Relaxed structures from a DFT study of a Si vacancy near the interface of pseudomorphic Si0.75Ge0.25 on Si(001)

They can include metastable forms and reference structures, such as a clean host or a free molecule. Learned potentials proposed many of the starting structures, and made any amorphous part.

A periodic cell (Ge30Si209, charge +1, net moment 1 μB), relaxed in HSE06:
239
Lattice="12.174 0 0 0 12.174 0 0 0 32.9198" pbc="T T T"
Si 7.916 0.609 0.678
Si 11.566 1.864 0.683
Si 3.039 3.041 0.701
Si 6.678 4.298 0.68
Ge 10.342 5.484 0.709
Si 1.832 6.693 0.701
Si 5.47 7.935 0.698
Ge 9.122 9.144 0.709
Ge 0.634 10.317 0.684
Si 4.274 11.578 0.704
Si 6.105 6.117 2.049
Ge 0.012 0.033 2.082
Si 3.659 1.223 2.073
Ge 7.308 2.452 2.077
Si 10.968 3.639 2.101
Si 2.405 4.856 2.054
Si 9.75 7.316 2.118
Si 1.232 8.485 2.104
Si 4.856 9.748 2.079
Si 8.469 10.988 2.083
Ge 4.248 5.499 3.435
Si 7.91 6.713 3.434
Si 1.866 0.614 3.464
Si 5.468 1.798 3.459
Si 9.163 3.032 3.474
Si 0.603 4.279 3.457
Si 11.583 7.895 3.474
Si 3.041 9.14 3.462
Si 6.668 10.356 3.458
Ge 10.305 11.571 3.495
Si 6.085 0.003 4.839
Si 3.609 7.321 4.84
Si 7.292 8.517 4.789
Si 10.972 9.708 4.828
Si 2.466 10.976 4.823
Si 9.717 1.246 4.896
Ge 1.208 2.436 4.87
Ge 4.867 3.626 4.878
Ge 8.531 4.879 4.855
Si 0.004 6.077 4.857
Si 7.883 0.638 6.225
Si 1.822 6.677 6.228
Ge 5.478 7.878 6.208
Ge 9.133 9.073 6.205
Ge 0.62 10.364 6.225
Si 4.259 11.612 6.204
Si 11.532 1.822 6.274
Si 3.028 3.045 6.29
Si 6.706 4.248 6.268
Si 10.384 5.459 6.256
Si 12.17 0.023 7.648
Si 3.653 1.219 7.625
Si 7.3 2.433 7.626
Si 10.957 3.644 7.645
Si 2.426 4.872 7.631
Si 6.076 6.044 7.633
Si 9.717 7.239 7.625
Si 1.205 8.49 7.588
Ge 4.876 9.778 7.606
Ge 8.535 10.97 7.617
Si 1.831 0.619 8.996
Si 5.473 1.845 8.988
Si 9.123 3.019 9.001
Si 0.613 4.254 9.01
Si 4.259 5.431 9
Si 7.9 6.635 8.983
Ge 11.552 7.902 9.011
Ge 3 9.128 9.013
Si 6.707 10.346 9.009
Si 10.374 11.564 9.029
Ge 6.112 0.017 10.388
Si 9.727 1.2 10.373
Si 1.253 2.438 10.37
Si 4.863 3.631 10.396
Si 8.481 4.827 10.363
Si 0.022 6.06 10.396
Ge 3.649 7.248 10.427
Ge 7.307 8.49 10.386
Si 10.947 9.75 10.419
Si 2.369 10.974 10.383
Ge 10.315 5.489 11.747
Si 7.951 0.613 11.797
Ge 11.587 1.777 11.752
Si 3.044 3.033 11.776
Si 6.687 4.237 11.765
Si 1.799 6.642 11.818
Si 5.493 7.856 11.81
Si 9.132 9.145 11.788
Si 0.601 10.324 11.778
Ge 4.214 11.564 11.776
Si 7.323 2.434 13.142
Si 9.689 7.32 13.15
Si 1.231 8.504 13.135
Si 3.608 1.221 13.172
Ge 10.95 3.634 13.19
Si 2.433 4.826 13.18
Si 6.091 6.042 13.169
Ge 4.869 9.697 13.201
Si 8.524 10.954 13.164
Si 0.002 12.113 13.173
Si 1.814 0.55 14.534
Ge 5.484 1.804 14.548
Si 4.26 5.451 14.533
Si 7.902 6.682 14.539
Ge 11.546 7.923 14.521
Si 10.348 11.531 14.531
Si 9.092 3.048 14.56
Si 0.631 4.204 14.563
Si 3.004 9.087 14.57
Si 6.729 10.34 14.564
Ge 9.713 1.187 15.937
Si 4.867 3.659 15.931
Si 8.508 4.869 15.92
Ge 0.013 6.046 15.938
Si 3.655 7.27 15.907
Si 7.312 8.505 15.913
Si 10.936 9.748 15.94
Si 2.408 10.925 15.92
Ge 1.196 2.349 15.982
Si 6.093 12.122 15.954
Si 7.895 0.562 17.349
Si 3.067 3.031 17.306
Si 6.693 4.256 17.286
Si 10.328 5.434 17.306
Si 1.864 6.671 17.306
Si 5.479 7.899 17.263
Si 9.126 9.107 17.296
Si 0.585 10.333 17.308
Si 4.235 11.542 17.271
Si 11.516 1.727 17.412
Si 3.643 1.194 18.645
Si 6.092 6.086 18.642
Si 1.22 8.504 18.64
Si 4.845 9.72 18.619
Si 7.287 2.421 18.654
Si 10.941 3.619 18.679
Si 2.448 4.852 18.663
Si 9.748 7.288 18.655
Si 8.522 10.895 18.713
Si 12.09 12.026 18.811
Si 1.802 0.605 20.008
Si 5.459 1.82 20.013
Si 9.114 3.011 20.019
Si 0.612 4.248 20.003
Si 4.274 5.475 20.009
Si 7.92 6.693 20.003
Si 11.591 7.876 19.987
Si 3.043 9.107 19.994
Si 6.647 10.334 19.992
Si 10.259 11.333 20.285
Si 7.357 8.555 21.337
Si 2.449 10.954 21.324
Si 9.711 1.176 21.398
Si 1.214 2.432 21.372
Si 4.873 3.655 21.37
Si 8.528 4.864 21.366
Si 0.023 6.085 21.358
Si 3.694 7.313 21.361
Si 6.076 12.172 21.36
Si 9.274 9.368 22.488
Si 11.542 1.865 22.716
Si 3.04 3.058 22.722
Si 6.696 4.286 22.724
Si 10.357 5.52 22.704
Si 1.858 6.697 22.707
Si 5.525 7.942 22.72
Si 4.258 11.578 22.744
Si 7.87 0.653 22.754
Si 0.776 10.427 22.854
Si 9.798 7.458 23.928
Si 8.538 10.993 24.043
Si 12.13 0.052 24.093
Si 3.646 1.238 24.082
Si 7.286 2.478 24.099
Si 10.951 3.696 24.083
Si 2.447 4.885 24.086
Si 6.107 6.12 24.075
Si 1.215 8.497 24.082
Si 4.885 9.753 24.075
Si 1.836 0.625 25.447
Si 9.13 3.076 25.44
Si 0.611 4.287 25.438
Si 4.277 5.502 25.435
Si 7.967 6.786 25.355
Si 11.551 7.944 25.429
Si 3.062 9.163 25.438
Si 6.716 10.363 25.424
Si 5.471 1.851 25.451
Si 10.326 11.59 25.457
Si 6.097 0.018 26.787
Si 9.736 1.253 26.809
Si 1.21 2.462 26.801
Si 4.87 3.679 26.802
Si 8.542 4.937 26.753
Si 12.166 6.112 26.793
Si 3.65 7.319 26.792
Si 7.322 8.544 26.782
Si 10.96 9.765 26.802
Si 2.434 10.974 26.802
Si 6.711 4.305 28.131
Si 5.488 7.933 28.139
Si 7.911 0.632 28.161
Si 11.566 1.85 28.168
Si 3.046 3.065 28.159
Si 10.345 5.501 28.155
Si 1.822 6.722 28.152
Si 9.134 9.154 28.162
Si 0.611 10.367 28.164
Si 4.271 11.583 28.155
Si 0.007 0.021 29.522
Si 3.657 1.239 29.518
Si 7.305 2.469 29.506
Si 10.955 3.677 29.526
Si 2.43 4.893 29.514
Si 6.08 6.106 29.509
Si 9.735 7.322 29.517
Si 1.223 8.542 29.523
Si 4.879 9.751 29.507
Si 8.523 10.981 29.522
Si 1.835 0.624 30.883
Si 5.482 1.853 30.88
Si 9.125 3.057 30.881
Si 0.614 4.282 30.882
Si 4.256 5.496 30.88
Si 7.902 6.714 30.872
Si 11.565 7.923 30.871
Si 3.06 9.139 30.877
Si 6.695 10.366 30.878
Si 10.354 11.589 30.878
Si 6.089 0.017 32.242
Si 9.743 1.234 32.249
Si 1.221 2.451 32.243
Si 4.854 3.67 32.25
Si 8.492 4.881 32.227
Si 0.019 6.111 32.24
Si 7.274 8.529 32.234
Si 10.954 9.749 32.214
Si 2.479 10.973 32.23
Si 3.651 7.316 32.255

A periodic cell (Ge30Si209, net moment 2 μB), relaxed in HSE06:
239
Lattice="12.174 0 0 0 12.174 0 0 0 32.9198" pbc="T T T"
Si 7.922 0.612 0.674
Si 11.571 1.867 0.678
Si 3.043 3.044 0.696
Si 6.683 4.301 0.676
Ge 10.348 5.486 0.706
Si 1.837 6.696 0.697
Si 5.476 7.94 0.696
Ge 9.128 9.147 0.705
Ge 0.64 10.319 0.678
Si 4.28 11.582 0.698
Si 6.109 6.12 2.046
Ge 0.016 0.035 2.078
Si 3.662 1.225 2.069
Ge 7.311 2.454 2.074
Si 10.972 3.64 2.099
Si 2.408 4.858 2.051
Si 9.754 7.318 2.116
Si 1.235 8.487 2.101
Si 4.86 9.751 2.077
Si 8.472 10.99 2.08
Ge 4.251 5.501 3.433
Si 7.913 6.714 3.433
Si 1.869 0.615 3.461
Si 5.47 1.799 3.456
Si 9.166 3.033 3.473
Si 0.606 4.28 3.455
Si 11.586 7.897 3.473
Si 3.044 9.141 3.46
Si 6.672 10.358 3.457
Ge 10.308 11.573 3.493
Si 6.085 0.003 4.839
Si 3.609 7.321 4.839
Si 7.293 8.517 4.788
Si 10.973 9.709 4.828
Si 2.466 10.976 4.822
Si 9.717 1.246 4.895
Ge 1.208 2.436 4.869
Ge 4.867 3.626 4.877
Ge 8.532 4.879 4.854
Si 0.004 6.077 4.856
Si 7.884 0.638 6.225
Si 1.822 6.677 6.228
Ge 5.478 7.877 6.208
Ge 9.133 9.073 6.205
Ge 0.62 10.363 6.225
Si 4.259 11.611 6.204
Si 11.532 1.821 6.274
Si 3.028 3.044 6.29
Si 6.705 4.247 6.268
Si 10.384 5.459 6.256
Si 12.168 0.021 7.649
Si 3.651 1.217 7.626
Si 7.297 2.432 7.627
Si 10.955 3.643 7.647
Si 2.424 4.87 7.632
Si 6.074 6.042 7.634
Si 9.716 7.237 7.627
Si 1.202 8.489 7.589
Ge 4.873 9.776 7.608
Ge 8.533 10.968 7.619
Si 1.828 0.617 8.998
Si 5.47 1.842 8.99
Si 9.12 3.017 9.004
Si 0.611 4.252 9.012
Si 4.256 5.428 9.002
Si 7.897 6.633 8.986
Ge 11.549 7.9 9.014
Ge 2.997 9.125 9.016
Si 6.704 10.343 9.011
Si 10.371 11.562 9.031
Ge 6.105 0.012 10.39
Si 9.722 1.197 10.376
Si 1.248 2.435 10.373
Si 4.858 3.627 10.399
Si 8.477 4.824 10.366
Si 0.017 6.056 10.4
Ge 3.643 7.243 10.432
Ge 7.302 8.487 10.39
Si 10.942 9.747 10.422
Si 2.363 10.971 10.386
Si 7.945 0.607 11.799
Ge 11.581 1.773 11.757
Si 3.038 3.029 11.78
Si 6.681 4.233 11.769
Ge 10.31 5.485 11.753
Si 1.792 6.637 11.824
Si 5.486 7.853 11.815
Si 9.127 9.142 11.793
Si 0.596 10.32 11.783
Ge 4.207 11.56 11.78
Si 7.315 2.425 13.144
Si 1.223 8.499 13.141
Si 3.599 1.216 13.178
Ge 10.944 3.629 13.197
Si 2.424 4.818 13.188
Si 6.082 6.036 13.173
Si 9.682 7.316 13.155
Ge 4.86 9.693 13.207
Si 8.518 10.95 13.169
Si 12.168 12.108 13.178
Si 1.805 0.545 14.541
Si 4.251 5.446 14.541
Si 7.892 6.676 14.543
Ge 11.538 7.918 14.53
Si 10.34 11.525 14.539
Ge 5.476 1.798 14.553
Si 9.084 3.035 14.563
Si 0.623 4.194 14.575
Si 2.994 9.083 14.577
Si 6.72 10.335 14.568
Ge 9.706 1.18 15.948
Si 4.857 3.651 15.938
Si 8.495 4.856 15.916
Ge 0.005 6.038 15.946
Si 3.643 7.265 15.915
Si 7.299 8.5 15.917
Si 10.927 9.742 15.949
Si 2.395 10.921 15.929
Ge 1.181 2.336 15.999
Si 6.084 12.117 15.96
Si 3.058 3.022 17.316
Si 6.685 4.248 17.291
Si 10.313 5.414 17.3
Si 1.852 6.671 17.318
Si 5.465 7.897 17.27
Si 9.11 9.1 17.299
Si 0.573 10.327 17.321
Si 4.223 11.538 17.276
Si 7.885 0.551 17.356
Si 11.506 1.7 17.439
Si 6.08 6.08 18.645
Si 9.73 7.265 18.639
Si 4.82 9.716 18.628
Si 3.628 1.185 18.658
Si 7.282 2.414 18.661
Si 10.934 3.608 18.685
Si 2.438 4.846 18.668
Si 1.203 8.501 18.657
Si 8.51 10.889 18.723
Si 12.069 11.996 18.852
Si 1.796 0.58 20.031
Si 5.453 1.813 20.02
Si 9.114 2.991 20.03
Si 0.604 4.247 20.011
Si 4.263 5.476 20.014
Si 7.909 6.686 20.002
Si 11.549 7.873 19.976
Si 3.019 9.125 20.014
Si 6.627 10.331 19.989
Si 10.226 11.258 20.337
Si 7.35 8.557 21.333
Si 9.724 1.154 21.406
Si 1.211 2.427 21.375
Si 4.869 3.654 21.372
Si 8.529 4.858 21.365
Si 0.019 6.095 21.355
Si 3.681 7.318 21.362
Si 2.433 10.951 21.383
Si 6.083 12.172 21.371
Si 9.296 9.406 22.41
Si 11.551 1.847 22.731
Si 3.038 3.059 22.726
Si 6.695 4.288 22.724
Si 10.359 5.524 22.701
Si 1.845 6.722 22.717
Si 5.519 7.949 22.714
Si 0.614 10.39 22.746
Si 4.26 11.58 22.735
Si 7.879 0.659 22.754
Si 9.815 7.49 23.894
Si 8.561 10.993 24.026
Si 0.008 0.035 24.093
Si 3.654 1.239 24.086
Si 7.293 2.483 24.1
Si 10.959 3.696 24.076
Si 2.447 4.897 24.078
Si 6.111 6.129 24.069
Si 1.233 8.555 24.068
Si 4.891 9.761 24.077
Si 7.984 6.805 25.331
Si 5.476 1.856 25.448
Si 9.139 3.082 25.436
Si 0.618 4.292 25.435
Si 4.281 5.511 25.431
Si 11.572 7.959 25.402
Si 3.063 9.158 25.432
Si 6.735 10.366 25.407
Si 10.352 11.602 25.435
Si 1.836 0.641 25.451
Si 8.552 4.953 26.738
Si 6.112 0.02 26.778
Si 9.747 1.254 26.798
Si 1.228 2.472 26.804
Si 4.878 3.687 26.797
Si 12.171 6.127 26.777
Si 3.664 7.331 26.791
Si 7.333 8.551 26.773
Si 10.968 9.772 26.786
Si 2.449 10.981 26.794
Si 6.722 4.316 28.12
Si 10.356 5.51 28.145
Si 1.83 6.729 28.142
Si 5.502 7.935 28.135
Si 4.282 11.587 28.146
Si 7.922 0.638 28.153
Si 11.576 1.857 28.16
Si 3.057 3.079 28.162
Si 9.146 9.16 28.151
Si 0.621 10.373 28.151
Si 0.015 0.025 29.512
Si 3.668 1.243 29.51
Si 7.314 2.477 29.496
Si 10.961 3.683 29.517
Si 2.438 4.905 29.512
Si 6.092 6.112 29.506
Si 9.743 7.328 29.509
Si 1.229 8.548 29.513
Si 4.89 9.756 29.5
Si 8.532 10.985 29.515
Si 1.843 0.628 30.874
Si 5.49 1.859 30.873
Si 9.132 3.063 30.874
Si 0.621 4.287 30.876
Si 4.265 5.505 30.877
Si 7.912 6.718 30.868
Si 11.573 7.927 30.864
Si 3.068 9.143 30.868
Si 6.703 10.37 30.872
Si 10.362 11.593 30.871
Si 6.096 0.022 32.236
Si 9.748 1.237 32.243
Si 1.226 2.454 32.236
Si 4.86 3.674 32.245
Si 8.499 4.885 32.224
Si 0.024 6.115 32.235
Si 7.281 8.534 32.23
Si 10.96 9.752 32.208
Si 2.485 10.976 32.223
Si 3.658 7.323 32.253

A periodic cell (Ge30Si209, charge -1, net moment 1 μB), relaxed in HSE06:
239
Lattice="12.174 0 0 0 12.174 0 0 0 32.9198" pbc="T T T"
Si 7.923 0.611 0.667
Si 11.572 1.866 0.674
Si 3.045 3.043 0.689
Si 6.684 4.3 0.668
Ge 10.35 5.485 0.701
Si 1.839 6.694 0.69
Si 5.476 7.938 0.686
Ge 9.129 9.146 0.699
Ge 0.642 10.317 0.672
Si 4.282 11.58 0.691
Si 2.41 4.857 2.046
Si 6.11 6.119 2.04
Ge 0.018 0.034 2.074
Si 3.664 1.224 2.064
Ge 7.312 2.453 2.069
Si 10.973 3.639 2.095
Si 9.755 7.317 2.112
Si 1.237 8.485 2.097
Si 4.862 9.749 2.071
Si 8.474 10.989 2.076
Ge 4.253 5.5 3.43
Si 7.914 6.714 3.43
Si 1.871 0.614 3.459
Si 5.472 1.799 3.454
Si 9.167 3.032 3.471
Si 0.608 4.279 3.453
Si 11.587 7.896 3.471
Si 3.046 9.141 3.458
Si 6.673 10.357 3.454
Ge 10.31 11.572 3.491
Si 6.087 0.003 4.838
Si 3.612 7.321 4.839
Si 7.294 8.517 4.787
Si 10.975 9.708 4.828
Si 2.469 10.976 4.822
Si 9.719 1.245 4.895
Ge 1.211 2.435 4.869
Ge 4.869 3.626 4.877
Ge 8.533 4.879 4.854
Si 0.007 6.077 4.857
Si 7.885 0.638 6.228
Si 1.825 6.677 6.23
Ge 5.48 7.878 6.212
Ge 9.135 9.073 6.207
Ge 0.622 10.363 6.228
Si 4.261 11.611 6.207
Si 11.534 1.821 6.276
Si 3.031 3.045 6.292
Si 6.707 4.247 6.271
Si 10.385 5.46 6.258
Si 3.653 1.217 7.631
Si 7.299 2.432 7.632
Si 10.957 3.643 7.65
Si 2.427 4.87 7.636
Si 6.076 6.043 7.639
Si 9.718 7.238 7.63
Si 1.205 8.489 7.593
Ge 4.875 9.777 7.614
Ge 8.535 10.969 7.623
Si 12.171 0.022 7.653
Si 1.831 0.617 9.005
Si 5.473 1.843 8.998
Si 9.123 3.019 9.009
Si 0.612 4.253 9.018
Si 4.258 5.429 9.01
Si 7.9 6.635 8.993
Ge 11.552 7.901 9.02
Ge 2.999 9.125 9.024
Si 6.706 10.345 9.02
Si 10.373 11.564 9.038
Ge 6.109 0.016 10.404
Si 9.725 1.199 10.384
Si 1.249 2.436 10.38
Si 4.86 3.628 10.409
Si 8.48 4.827 10.374
Si 0.02 6.057 10.408
Ge 3.646 7.243 10.444
Ge 7.304 8.489 10.4
Si 10.945 9.748 10.43
Si 2.367 10.972 10.396
Si 7.95 0.613 11.813
Ge 11.583 1.775 11.768
Si 3.037 3.031 11.79
Si 6.686 4.235 11.78
Ge 10.314 5.487 11.764
Si 1.793 6.637 11.836
Si 5.489 7.854 11.829
Si 9.13 9.144 11.803
Si 0.598 10.321 11.793
Ge 4.21 11.559 11.794
Si 3.596 1.218 13.189
Si 7.324 2.434 13.162
Ge 10.947 3.632 13.211
Si 2.423 4.818 13.202
Si 6.088 6.038 13.187
Si 9.689 7.319 13.169
Si 1.223 8.501 13.155
Ge 4.864 9.693 13.226
Si 8.522 10.953 13.182
Si 12.168 12.109 13.19
Si 1.803 0.543 14.556
Ge 5.476 1.802 14.558
Si 9.092 3.05 14.588
Si 0.623 4.194 14.596
Si 4.252 5.449 14.551
Si 7.9 6.679 14.558
Ge 11.542 7.922 14.551
Si 2.993 9.085 14.594
Si 6.729 10.335 14.586
Si 10.343 11.526 14.556
Si 4.859 3.653 15.947
Si 8.517 4.877 15.95
Si 3.645 7.265 15.929
Si 7.319 8.501 15.939
Ge 9.709 1.184 15.963
Ge 1.174 2.33 16.02
Ge 0.01 6.041 15.968
Si 10.929 9.746 15.973
Si 2.382 10.918 15.95
Si 6.08 12.123 15.965
Si 3.061 3.018 17.326
Si 6.689 4.258 17.298
Si 1.857 6.678 17.338
Si 5.474 7.898 17.274
Si 9.126 9.097 17.338
Si 4.22 11.539 17.28
Si 7.877 0.56 17.36
Si 10.326 5.46 17.355
Si 0.572 10.312 17.36
Si 11.502 1.686 17.472
Si 4.819 9.715 18.626
Si 3.618 1.177 18.669
Si 7.279 2.423 18.666
Si 10.941 3.616 18.693
Si 2.447 4.843 18.673
Si 6.1 6.09 18.655
Si 9.821 7.325 18.738
Si 1.183 8.475 18.699
Si 8.499 10.906 18.726
Si 12.038 11.968 18.9
Si 1.789 0.554 20.047
Si 5.448 1.814 20.021
Si 9.11 3.013 20.033
Si 0.613 4.248 20.021
Si 4.275 5.48 20.016
Si 7.934 6.715 20.004
Si 3.025 9.122 20.005
Si 6.617 10.337 19.983
Si 11.579 8.073 20.184
Si 10.161 11.233 20.401
Si 0.034 6.118 21.326
Si 7.34 8.573 21.337
Si 9.705 1.174 21.399
Si 1.208 2.417 21.372
Si 4.87 3.655 21.373
Si 8.533 4.88 21.366
Si 3.679 7.317 21.363
Si 2.417 10.919 21.402
Si 6.075 12.173 21.372
Si 9.301 9.482 22.339
Si 0.493 10.246 22.569
Si 11.548 1.822 22.726
Si 3.038 3.047 22.722
Si 6.697 4.296 22.72
Si 10.38 5.536 22.685
Si 1.847 6.704 22.718
Si 5.515 7.952 22.709
Si 4.252 11.569 22.726
Si 7.868 0.672 22.755
Si 9.826 7.529 23.843
Si 1.244 8.566 24.033
Si 8.546 10.997 24.017
Si 0.009 12.111 23.999
Si 3.65 1.225 24.079
Si 7.285 2.492 24.098
Si 10.963 3.691 24.058
Si 2.456 4.886 24.073
Si 6.115 6.135 24.064
Si 4.891 9.76 24.077
Si 8.003 6.82 25.3
Si 1.806 0.606 25.4
Si 5.469 1.853 25.442
Si 9.143 3.084 25.423
Si 0.619 4.284 25.424
Si 4.287 5.507 25.426
Si 11.583 7.963 25.369
Si 3.058 9.151 25.417
Si 6.732 10.369 25.402
Si 10.362 11.596 25.398
Si 8.556 4.961 26.717
Si 6.109 0.018 26.772
Si 9.756 1.246 26.774
Si 1.223 2.446 26.771
Si 4.878 3.684 26.793
Si 12.17 6.128 26.754
Si 3.665 7.33 26.779
Si 7.337 8.549 26.759
Si 10.969 9.768 26.762
Si 2.446 10.977 26.775
Si 7.929 0.635 28.136
Si 11.577 1.851 28.144
Si 3.048 3.066 28.14
Si 6.728 4.316 28.105
Si 10.359 5.51 28.129
Si 1.828 6.726 28.126
Si 5.505 7.931 28.122
Si 9.151 9.159 28.135
Si 0.619 10.369 28.134
Si 4.276 11.585 28.133
Si 0.016 0.02 29.499
Si 3.667 1.24 29.5
Si 7.321 2.475 29.48
Si 10.963 3.68 29.502
Si 2.434 4.897 29.493
Si 6.094 6.109 29.495
Si 9.745 7.327 29.497
Si 1.228 8.546 29.499
Si 4.89 9.753 29.486
Si 8.535 10.982 29.502
Si 1.842 0.625 30.865
Si 5.494 1.857 30.859
Si 9.136 3.061 30.863
Si 0.621 4.284 30.865
Si 4.263 5.499 30.862
Si 7.914 6.716 30.858
Si 11.574 7.925 30.855
Si 3.068 9.14 30.856
Si 6.704 10.369 30.859
Si 10.364 11.591 30.862
Si 6.098 0.021 32.226
Si 9.75 1.236 32.235
Si 1.227 2.452 32.229
Si 4.862 3.672 32.234
Si 8.502 4.883 32.215
Si 0.025 6.113 32.226
Si 3.658 7.318 32.241
Si 7.282 8.532 32.22
Si 10.962 9.75 32.2
Si 2.486 10.974 32.214

A periodic cell (Ge30Si209, charge -2), relaxed in HSE06:
239
Lattice="12.174 0 0 0 12.174 0 0 0 32.9198" pbc="T T T"
Si 7.91 0.617 0.666
Si 11.556 1.874 0.673
Si 3.031 3.048 0.691
Si 6.671 4.306 0.667
Ge 10.334 5.493 0.695
Si 1.824 6.7 0.692
Si 5.465 7.944 0.689
Ge 9.116 9.152 0.697
Ge 0.627 10.323 0.674
Si 4.268 11.584 0.695
Si 2.401 4.863 2.048
Si 6.102 6.125 2.041
Ge 0.008 0.041 2.074
Si 3.654 1.23 2.067
Ge 7.304 2.459 2.068
Si 10.962 3.648 2.093
Si 9.747 7.324 2.11
Si 1.227 8.491 2.099
Si 4.853 9.754 2.074
Si 8.466 10.995 2.075
Ge 4.247 5.502 3.431
Si 7.91 6.716 3.431
Si 1.863 0.616 3.461
Si 5.466 1.801 3.454
Si 9.161 3.035 3.471
Si 0.6 4.281 3.453
Si 11.581 7.898 3.472
Si 3.04 9.141 3.46
Si 6.668 10.36 3.455
Ge 10.304 11.574 3.492
Si 6.086 0.005 4.839
Si 3.61 7.322 4.842
Si 7.294 8.519 4.789
Si 10.973 9.71 4.829
Si 2.466 10.977 4.823
Si 9.718 1.248 4.895
Ge 1.208 2.438 4.87
Ge 4.868 3.628 4.878
Ge 8.533 4.882 4.856
Si 0.006 6.079 4.858
Si 7.887 0.637 6.228
Si 1.826 6.675 6.233
Ge 5.482 7.877 6.212
Ge 9.137 9.07 6.21
Ge 0.623 10.36 6.231
Si 4.262 11.609 6.207
Si 11.535 1.819 6.278
Si 3.031 3.043 6.293
Si 6.71 4.246 6.271
Si 10.389 5.456 6.26
Si 3.658 1.215 7.632
Si 7.306 2.431 7.632
Si 2.433 4.868 7.64
Si 6.084 6.041 7.64
Si 9.726 7.234 7.633
Si 1.21 8.486 7.598
Ge 4.881 9.776 7.615
Ge 8.541 10.968 7.624
Si 0.002 0.02 7.656
Si 10.965 3.64 7.654
Si 1.838 0.613 9.007
Si 5.482 1.837 8.996
Si 9.132 3.012 9.012
Si 0.624 4.245 9.025
Si 4.269 5.425 9.011
Si 7.911 6.626 8.994
Ge 11.561 7.892 9.027
Ge 3.008 9.121 9.027
Si 6.715 10.34 9.018
Si 10.382 11.558 9.041
Ge 6.122 0.01 10.401
Si 9.739 1.193 10.388
Si 1.267 2.429 10.39
Si 4.876 3.622 10.408
Si 8.494 4.818 10.379
Si 0.032 6.046 10.417
Ge 3.66 7.239 10.444
Ge 7.323 8.483 10.396
Si 10.958 9.742 10.435
Si 2.378 10.969 10.398
Si 7.963 0.6 11.815
Ge 11.599 1.765 11.775
Si 3.065 3.022 11.797
Si 6.702 4.218 11.783
Ge 10.327 5.471 11.775
Si 1.812 6.627 11.839
Si 5.511 7.846 11.822
Si 9.145 9.134 11.808
Si 0.613 10.312 11.798
Ge 4.225 11.556 11.791
Si 3.639 1.212 13.201
Si 7.341 2.416 13.17
Ge 10.962 3.614 13.227
Si 2.447 4.809 13.207
Si 6.106 6.027 13.179
Si 9.705 7.308 13.174
Si 1.242 8.489 13.158
Ge 4.891 9.688 13.211
Si 8.544 10.945 13.187
Si 0.017 12.1 13.197
Si 1.838 0.544 14.549
Ge 5.52 1.774 14.598
Si 9.107 3.009 14.603
Si 0.649 4.18 14.599
Si 4.282 5.438 14.555
Si 7.911 6.663 14.556
Ge 11.558 7.911 14.556
Si 3.029 9.074 14.576
Si 6.745 10.329 14.584
Si 10.366 11.517 14.564
Si 8.521 4.846 15.937
Si 3.668 7.259 15.925
Si 7.322 8.491 15.922
Si 2.445 10.916 15.917
Ge 9.738 1.155 16.003
Ge 1.2 2.32 16.026
Si 4.892 3.646 15.96
Ge 0.02 6.022 15.969
Si 10.954 9.737 15.979
Si 6.163 12.095 16.023
Si 3.084 3.027 17.326
Si 6.723 4.219 17.324
Si 10.329 5.394 17.336
Si 1.874 6.678 17.325
Si 5.49 7.892 17.283
Si 9.117 9.09 17.314
Si 0.634 10.349 17.308
Si 4.263 11.533 17.287
Si 7.982 0.45 17.47
Si 11.554 1.649 17.492
Si 9.77 7.268 18.646
Si 1.203 8.505 18.639
Si 3.679 1.197 18.659
Si 7.352 2.373 18.689
Si 10.952 3.575 18.705
Si 2.443 4.852 18.675
Si 6.106 6.069 18.659
Si 4.859 9.716 18.651
Si 8.719 10.801 18.895
Si 12.097 11.934 18.908
Si 1.829 0.628 19.996
Si 5.498 1.808 20.024
Si 0.577 4.34 20.024
Si 4.266 5.489 20.018
Si 7.937 6.672 20.014
Si 11.465 8.209 19.987
Si 3.014 9.161 20.003
Si 6.696 10.308 19.993
Si 9.183 2.872 20.091
Si 10.659 10.645 20.69
Si 12.11 6.267 21.292
Si 9.841 0.923 21.38
Si 1.19 2.474 21.358
Si 4.873 3.655 21.366
Si 8.546 4.806 21.352
Si 3.632 7.334 21.355
Si 7.301 8.515 21.378
Si 2.431 11.004 21.38
Si 6.119 12.155 21.371
Si 9.204 9.367 22.481
Si 0.407 10.502 22.482
Si 7.934 0.639 22.732
Si 11.532 1.871 22.722
Si 3.022 3.083 22.709
Si 6.696 4.285 22.718
Si 10.339 5.564 22.683
Si 1.77 6.773 22.684
Si 5.458 7.936 22.714
Si 4.269 11.595 22.715
Si 9.732 7.482 23.921
Si 1.111 8.673 23.926
Si 10.948 3.729 24.045
Si 2.405 4.935 24.042
Si 0.008 0.049 24.051
Si 3.643 1.254 24.068
Si 7.296 2.464 24.071
Si 6.077 6.121 24.064
Si 4.855 9.77 24.072
Si 8.493 10.973 24.06
Si 7.937 6.792 25.349
Si 1.814 0.65 25.427
Si 5.466 1.867 25.427
Si 9.128 3.099 25.411
Si 0.595 4.314 25.418
Si 4.237 5.523 25.41
Si 11.538 7.987 25.356
Si 2.964 9.194 25.35
Si 6.679 10.38 25.433
Si 10.336 11.611 25.397
Si 8.518 4.947 26.737
Si 12.152 6.16 26.744
Si 3.605 7.369 26.734
Si 6.07 0.036 26.785
Si 9.733 1.261 26.769
Si 1.208 2.484 26.779
Si 4.848 3.698 26.776
Si 7.293 8.556 26.776
Si 10.941 9.787 26.762
Si 2.422 10.996 26.775
Si 7.903 0.65 28.133
Si 11.556 1.868 28.139
Si 3.032 3.086 28.146
Si 6.689 4.317 28.113
Si 10.336 5.526 28.119
Si 1.804 6.745 28.121
Si 5.447 7.949 28.109
Si 9.121 9.171 28.134
Si 0.595 10.384 28.132
Si 4.245 11.598 28.144
Si 12.169 0.036 29.497
Si 3.639 1.254 29.506
Si 7.291 2.481 29.487
Si 10.944 3.698 29.496
Si 2.418 4.918 29.492
Si 6.055 6.125 29.485
Si 9.723 7.339 29.493
Si 1.209 8.562 29.499
Si 4.863 9.765 29.492
Si 8.512 10.997 29.499
Si 7.886 6.728 30.846
Si 1.818 0.637 30.87
Si 5.47 1.861 30.866
Si 9.115 3.074 30.857
Si 0.604 4.297 30.861
Si 4.242 5.51 30.868
Si 11.555 7.935 30.851
Si 3.046 9.151 30.862
Si 6.685 10.377 30.859
Si 10.344 11.602 30.859
Si 6.08 0.026 32.23
Si 9.734 1.248 32.231
Si 1.209 2.466 32.23
Si 4.845 3.68 32.237
Si 8.481 4.896 32.208
Si 0.01 6.124 32.224
Si 3.642 7.329 32.246
Si 7.267 8.541 32.218
Si 10.946 9.761 32.197
Si 2.469 10.985 32.218
